Relaxed point defects in GeSn5O12 (Pmmm)

Each is one defect in a periodic cell, named by the atoms that it adds and removes. Nearby atoms may have rearranged, and its site needn't be the most stable one. Unless it was free, the lattice is the bulk crystal's, which may come from another functional.

One O vacancy (Ge8O95Sn40), relaxed in r2SCAN+rVV10:
143
Lattice="-6.6504 0 6.3023 -6.6504 0 -6.3023 0 -19.8888 0" pbc="T T T"
Sn -6.648 -16.69 -4.694
O -6.66 -14.637 -4.732
O -6.657 -12.003 -4.724
Sn -6.658 -9.944 -4.727
O -6.657 -7.886 -4.724
O -6.66 -5.252 -4.732
Sn -6.648 -3.199 -4.694
O -6.645 -18.683 -4.45
O -6.645 -1.206 -4.45
Sn -6.657 -13.323 -3.152
O -7.954 -9.944 -3.153
O -5.362 -9.944 -3.154
Sn -3.333 -9.944 -3.155
Sn -6.657 -6.566 -3.152
Sn -3.331 -16.673 -3.145
O -7.963 -16.628 -3.107
O -5.347 -16.598 -3.105
O -8.689 -13.329 -3.148
O -4.625 -13.339 -3.15
O -8.689 -6.559 -3.148
O -4.625 -6.55 -3.15
O -7.963 -3.261 -3.107
O -5.347 -3.291 -3.105
Sn -3.331 -3.216 -3.145
O -8.674 0 -3.131
Ge -6.535 0 -3.069
O -4.543 0 -3.058
Ge -9.894 0 -1.77
O -10.072 -18.045 -1.62
O -3.279 -18.033 -1.576
Sn -6.654 -16.653 -1.557
O -10.002 -15.399 -1.552
O -3.291 -15.382 -1.558
O -6.666 -14.608 -1.556
Sn -9.984 -13.331 -1.572
Sn -3.329 -13.318 -1.574
O -6.653 -11.992 -1.586
O -9.985 -11.266 -1.576
O -3.334 -11.262 -1.578
Sn -6.658 -9.944 -1.579
O -9.985 -8.622 -1.576
O -3.334 -8.627 -1.578
O -6.653 -7.897 -1.586
Sn -9.984 -6.557 -1.572
Sn -3.329 -6.571 -1.574
O -6.666 -5.281 -1.556
O -10.002 -4.49 -1.552
O -3.291 -4.507 -1.558
Sn -6.654 -3.236 -1.557
O -3.279 -1.856 -1.576
O -10.072 -1.844 -1.62
Ge -3.221 0 -1.584
O -6.603 -18.728 -1.475
O -6.603 -1.161 -1.475
O -12.022 -16.752 0
Sn -10 -16.752 0
O -7.973 -16.706 0
O -5.334 -16.66 0
Sn -3.297 -16.707 0
O -1.27 -16.75 0
O -11.281 -13.319 0
O -8.69 -13.308 0
Sn -6.657 -13.285 0
O -4.624 -13.316 0
O -2.035 -13.308 0
Sn -0.007 -13.316 0
O -12.014 -9.944 0
Sn -9.983 -9.944 0
O -7.952 -9.944 0
O -5.363 -9.944 0
Sn -3.334 -9.944 0
O -1.303 -9.944 0
O -11.281 -6.57 0
O -8.69 -6.58 0
Sn -6.657 -6.604 0
O -4.624 -6.573 0
O -2.035 -6.581 0
Sn -0.007 -6.573 0
O -7.973 -3.183 0
O -5.334 -3.229 0
Sn -3.297 -3.182 0
O -12.022 -3.137 0
Sn -10 -3.137 0
O -1.27 -3.139 0
O -9.371 0 0
Ge -6.266 0 0
O -4.46 0 0
O -2.023 0 0
Ge -0.072 0 0
O -6.603 -18.728 1.475
O -6.603 -1.161 1.475
O -10.072 -18.045 1.62
O -3.279 -18.033 1.576
Sn -6.654 -16.653 1.557
O -10.002 -15.399 1.552
O -3.291 -15.382 1.558
O -6.666 -14.608 1.556
Sn -9.984 -13.331 1.572
Sn -3.329 -13.318 1.574
O -6.653 -11.992 1.586
O -9.985 -11.266 1.576
O -3.334 -11.262 1.578
Sn -6.658 -9.944 1.579
O -9.985 -8.622 1.576
O -3.334 -8.627 1.578
O -6.653 -7.897 1.586
Sn -9.984 -6.557 1.572
Sn -3.329 -6.571 1.574
O -6.666 -5.281 1.556
O -10.002 -4.49 1.552
O -3.291 -4.507 1.558
Sn -6.654 -3.236 1.557
O -3.279 -1.856 1.576
O -10.072 -1.844 1.62
Ge -3.221 0 1.584
Ge -9.894 0 1.77
Sn -3.331 -16.673 3.145
O -7.963 -16.628 3.107
O -5.347 -16.598 3.105
O -8.689 -13.329 3.148
O -4.625 -13.339 3.15
O -8.689 -6.559 3.148
O -4.625 -6.55 3.15
O -7.963 -3.261 3.107
O -5.347 -3.291 3.105
Sn -3.331 -3.216 3.145
O -8.674 0 3.131
Ge -6.535 0 3.069
O -4.543 0 3.058
Sn -6.657 -13.323 3.152
O -7.954 -9.944 3.153
O -5.362 -9.944 3.154
Sn -3.333 -9.944 3.155
Sn -6.657 -6.566 3.152
O -6.645 -18.683 4.45
O -6.645 -1.206 4.45
Sn -6.648 -16.69 4.694
O -6.66 -14.637 4.732
O -6.657 -12.003 4.724
Sn -6.658 -9.944 4.727
O -6.657 -7.886 4.724
O -6.66 -5.252 4.732
Sn -6.648 -3.199 4.694
